Relaxed crystal structures

HgPt17S36 (P-3m1), relaxed in HSE06+D3:
{"group": "P-3m1", "cell": {"a": 10.662, "c": 9.237}, "sites": [["Hg", "1a", 0, 0, 0], ["Pt", "1b", 0, 0, 0.5], ["Pt", "2d", "1/3", "2/3", 0.0001], ["Pt", "2d", "1/3", "2/3", 0.5039], ["Pt", "6g", 0.3361, 0, 0], ["Pt", "6h", 0.3333, 0, 0.5], ["S", "6i", 0.1109, 0.8891, 0.6292], ["S", "6i", 0.1208, 0.8792, 0.1364], ["S", "6i", 0.2231, 0.7769, 0.3737], ["S", "6i", 0.2226, 0.7774, 0.8709], ["S", "6i", 0.4436, 0.5564, 0.1303], ["S", "6i", 0.4453, 0.5547, 0.6299]]}

ZnPt17S36 (P2/m), relaxed in HSE06+D3:
{"group": "P2/m", "cell": {"a": 11.234, "b": 10.587, "c": 7.695, "beta": 94.11}, "sites": [["Zn", "1a", 0, 0, 0], ["Pt", "2i", 0, 0.3327, 0], ["Pt", "4o", 0.1664, 0.1668, 0.3368], ["Pt", "2n", 0.1662, 0.5, 0.3343], ["Pt", "2m", 0.3323, 0, 0.6697], ["Pt", "4o", 0.3326, 0.3334, 0.6682], ["Pt", "2j", 0.5, 0.1666, 0], ["Pt", "1e", 0.5, 0.5, 0], ["S", "2m", 0.0279, 0, 0.3208], ["S", "4o", 0.0261, 0.333, 0.307], ["S", "4o", 0.1918, 0.1668, 0.6449], ["S", "2n", 0.192, 0.5, 0.6422], ["S", "2m", 0.3586, 0, 0.9766], ["S", "4o", 0.3595, 0.334, 0.9757], ["S", "4o", 0.5271, 0.1668, 0.3063], ["S", "2n", 0.527, 0.5, 0.3069], ["S", "2m", 0.6935, 0, 0.6372], ["S", "4o", 0.6932, 0.3334, 0.6395], ["S", "4o", 0.8559, 0.171, 0.9707], ["S", "2n", 0.8587, 0.5, 0.9728]]}

PdPt17S36 (P2/m), relaxed in HSE06+D3:
{"group": "P2/m", "cell": {"a": 11.309, "b": 10.582, "c": 7.743, "beta": 95.2}, "sites": [["Pd", "1a", 0, 0, 0], ["Pt", "2i", 0, 0.3332, 0], ["Pt", "4o", 0.1664, 0.1666, 0.3331], ["Pt", "2n", 0.1665, 0.5, 0.3333], ["Pt", "2m", 0.3333, 0, 0.6665], ["Pt", "4o", 0.3332, 0.3333, 0.6665], ["Pt", "2j", 0.5, 0.1666, 0], ["Pt", "1e", 0.5, 0.5, 0], ["S", "2m", 0.0271, 0, 0.3066], ["S", "4o", 0.027, 0.3333, 0.3061], ["S", "4o", 0.1938, 0.1666, 0.6394], ["S", "2n", 0.1937, 0.5, 0.6395], ["S", "2m", 0.3605, 0, 0.9727], ["S", "4o", 0.3605, 0.3332, 0.9727], ["S", "4o", 0.5273, 0.1667, 0.3063], ["S", "2n", 0.5273, 0.5, 0.3062], ["S", "2m", 0.694, 0, 0.6396], ["S", "4o", 0.6941, 0.3333, 0.6397], ["S", "4o", 0.8605, 0.1667, 0.9729], ["S", "2n", 0.8605, 0.5, 0.9728]]}

NiPt17S36 (P2/m), relaxed in r2SCAN+rVV10:
{"group": "P2/m", "cell": {"a": 11.962, "b": 10.621, "c": 8.002, "beta": 99.14}, "sites": [["Ni", "1a", 0, 0, 0], ["Pt", "2i", 0, 0.3311, 0], ["Pt", "4o", 0.1656, 0.1654, 0.3291], ["Pt", "2n", 0.1662, 0.5, 0.3318], ["Pt", "2m", 0.3337, 0, 0.6642], ["Pt", "4o", 0.3333, 0.3331, 0.6646], ["Pt", "2j", 0.5, 0.1666, 0], ["Pt", "1e", 0.5, 0.5, 0], ["S", "2m", 0.0294, 0, 0.2903], ["S", "4o", 0.031, 0.3326, 0.3012], ["S", "4o", 0.1979, 0.1663, 0.6319], ["S", "2n", 0.1979, 0.5, 0.6336], ["S", "2m", 0.3644, 0, 0.9667], ["S", "4o", 0.3642, 0.333, 0.967], ["S", "4o", 0.5308, 0.1667, 0.3027], ["S", "2n", 0.5311, 0.5, 0.3025], ["S", "2m", 0.6979, 0, 0.6385], ["S", "4o", 0.6986, 0.3328, 0.6378], ["S", "4o", 0.8694, 0.1599, 0.9723], ["S", "2n", 0.8656, 0.5, 0.9701]]}

NiPt17S36 (P-1), relaxed in HSE06+D3:
{"group": "P-1", "cell": {"a": 7.826, "b": 7.944, "c": 15.883, "alpha": 82.64, "beta": 83.7, "gamma": 83.64}, "sites": [["Ni", "1a", 0, 0, 0], ["Pt", "1b", 0, 0, 0.5], ["Pt", "2i", 0.3311, 0.6689, 0], ["Pt", "2i", 0.3282, -0.0023, 0.8343], ["Pt", "2i", -0.0023, 0.3282, 0.8344], ["Pt", "2i", 0.3364, 0.3363, 0.167], ["Pt", "2i", 0.3312, 0.3312, 0.6667], ["Pt", "2i", 0.3334, 0.6667, 0.5], ["Pt", "2i", 0.3362, 0.0022, 0.3335], ["Pt", "2i", 0.0022, 0.3361, 0.3334], ["S", "2i", 0.2932, 0.9693, 0.9845], ["S", "2i", 0.9737, 0.2883, 0.9847], ["S", "2i", 0.637, 0.6326, 0.9833], ["S", "2i", 0.9764, 0.9722, 0.1441], ["S", "2i", 0.307, 0.6373, 0.1501], ["S", "2i", 0.6419, 0.3026, 0.1502], ["S", "2i", 0.3023, 0.2978, 0.8174], ["S", "2i", 0.634, 0.9644, 0.817], ["S", "2i", 0.9689, 0.6298, 0.8171], ["S", "2i", 0.3076, 0.3031, 0.3175], ["S", "2i", 0.6416, 0.9696, 0.3167], ["S", "2i", 0.9741, 0.637, 0.3166], ["S", "2i", 0.3054, 0.9674, 0.4841], ["S", "2i", 0.9719, 0.3008, 0.4841], ["S", "2i", 0.6387, 0.6342, 0.4839], ["S", "2i", 0.9692, 0.9648, 0.6508], ["S", "2i", 0.303, 0.6318, 0.6506], ["S", "2i", 0.6363, 0.2985, 0.6506]]}

PdPt17S36 (P2/m), relaxed in r2SCAN+rVV10:
{"group": "P2/m", "cell": {"a": 11.943, "b": 10.655, "c": 8.003, "beta": 98.75}, "sites": [["Pd", "1a", 0, 0, 0], ["Pt", "2i", 0, 0.3332, 0], ["Pt", "4o", 0.1665, 0.1666, 0.3332], ["Pt", "2n", 0.1666, 0.5, 0.3334], ["Pt", "2m", 0.3334, 0, 0.6666], ["Pt", "4o", 0.3332, 0.3333, 0.6665], ["Pt", "2j", 0.5, 0.1666, 0], ["Pt", "1e", 0.5, 0.5, 0], ["S", "2m", 0.0313, 0, 0.3031], ["S", "4o", 0.0312, 0.3333, 0.302], ["S", "4o", 0.1979, 0.1666, 0.6353], ["S", "2n", 0.1979, 0.5, 0.6354], ["S", "2m", 0.3646, 0, 0.9686], ["S", "4o", 0.3645, 0.3332, 0.9686], ["S", "4o", 0.5313, 0.1667, 0.3021], ["S", "2n", 0.5313, 0.5, 0.302], ["S", "2m", 0.698, 0, 0.6355], ["S", "4o", 0.698, 0.3333, 0.6355], ["S", "4o", 0.8643, 0.1671, 0.9686], ["S", "2n", 0.8646, 0.5, 0.9686]]}

CaPt17S36 (P2/m), relaxed in HSE06+D3:
{"group": "P2/m", "cell": {"a": 12.151, "b": 10.546, "c": 7.825, "beta": 98.05}, "sites": [["Ca", "1a", 0, 0, 0], ["Pt", "2i", 0, 0.3353, 0], ["Pt", "4o", 0.1571, 0.1691, 0.3604], ["Pt", "2n", 0.161, 0.5, 0.3419], ["Pt", "2m", 0.3277, 0, 0.6821], ["Pt", "4o", 0.3307, 0.3341, 0.6743], ["Pt", "2j", 0.5, 0.1671, 0], ["Pt", "1e", 0.5, 0.5, 0], ["S", "2m", 0.0245, 0, 0.3763], ["S", "4o", 0.0271, 0.3366, 0.3079], ["S", "4o", 0.1984, 0.1699, 0.6647], ["S", "2n", 0.1986, 0.5, 0.6498], ["S", "2m", 0.3691, 0, 0.9854], ["S", "4o", 0.3693, 0.3344, 0.9788], ["S", "4o", 0.5399, 0.1655, 0.3031], ["S", "2n", 0.5368, 0.5, 0.305], ["S", "2m", 0.7124, 0, 0.6191], ["S", "4o", 0.7103, 0.3297, 0.63], ["S", "4o", 0.8537, 0.1845, 0.9447], ["S", "2n", 0.8674, 0.5, 0.9612]]}
